Crystal record: CrMn2Pd (Fm-3m)

This crystal was derived from CrMn2Ni (Fm-3m; itself a constructed crystal) by replacing Ni by Pd.

r2SCAN: meta-GGA DFT (VASP), gave the structure
PBEsol+SOC: plane-wave DFT (VASP), at the r2SCAN geometry
PET-OMat-S: machine-learned potential, relaxed for itself

Computing times, on virtual CPUs of a shared Intel Xeon server
Method | k-points | One run
r2SCAN (VASP) | 12×12×12 | not given
PBEsol+SOC (VASP) | 12×12×12 | not given
MS-B86bl (VASP) | 12×12×12 | not given
PET-OMat-S | n/a | under 1 s on 1 CPU
PBEsol+DMFT (w2dynamics) | 16×16×16 | 16 min on 8 CPUs
One run is the wall time to compute the 4-atom cell from scratch, at fixed geometry with those k-points, plus any analysis of its bands, orbitals and charges, which differs between methods. DMFT's k-points and times are for primitive cells, which can have fewer atoms, and one run covers its bands and all the iterations of its loop.

r2SCAN tends to overstate a metal's moments. The formation energy's elemental references include antiferromagnetic fcc Mn. The Fermi velocity is from interpolated bands, which at times puts it 10 to 20% too low. The density of states is a broadened average over interpolated bands, and can be 20% or more from the value at the Fermi level itself. Bulk CrMn2Pd was computed with parallel spins. At its relaxed geometry under PBEsol, one antiparallel start ends about 65 meV per magnetic atom higher, and no other order was tried. That test may not hold for r2SCAN, which finds much larger moments.

Cubic, Fm-3m (No. 225), with a = 6.292 Å
Cr 4a (0, 0, 0)
Mn 8c (1/4, 1/4, 1/4)
Pd 4b (0, 0, 1/2)

Formation energy (eV/atom): r2SCAN gives 0.074, PET-OMat-S gives 0.071
Spin moment per atom (μB): r2SCAN gives 3.10, PBEsol+SOC gives 2.45
Volume per atom (Å³): r2SCAN gives 15.57, PET-OMat-S gives 14.32
Density of states at E_F (states/eV per atom): r2SCAN gives 0.77, PBEsol+SOC gives 2.65
Mean Fermi velocity (10⁵ m/s): r2SCAN gives 2.5

It has no band gap in r2SCAN, and the states at the Fermi level are mainly Cr d and Mn d. MS-B86bl in the program VASP disagrees on the formation energy, giving 0.225 eV/atom. Dynamical mean-field theory (PBEsol+DMFT in w2dynamics; U = 4.5 eV and J = 0.7 eV on Cr d; U = 6 eV and J = 0.76 eV on Mn d; U = 5.1 eV and J = 0.7 eV on Pd d) describes the paramagnet at 600 K. Such results depend on U and J. The paramagnet is a metal whose carriers scatter off the localised d electrons of Cr, so no mass enhancement is given. It has unscreened d moments of up to 4.3 μB.

At 0 K, PBEsol in the program VASP finds it unstable against strain. In r2SCAN it is unstable against its elements.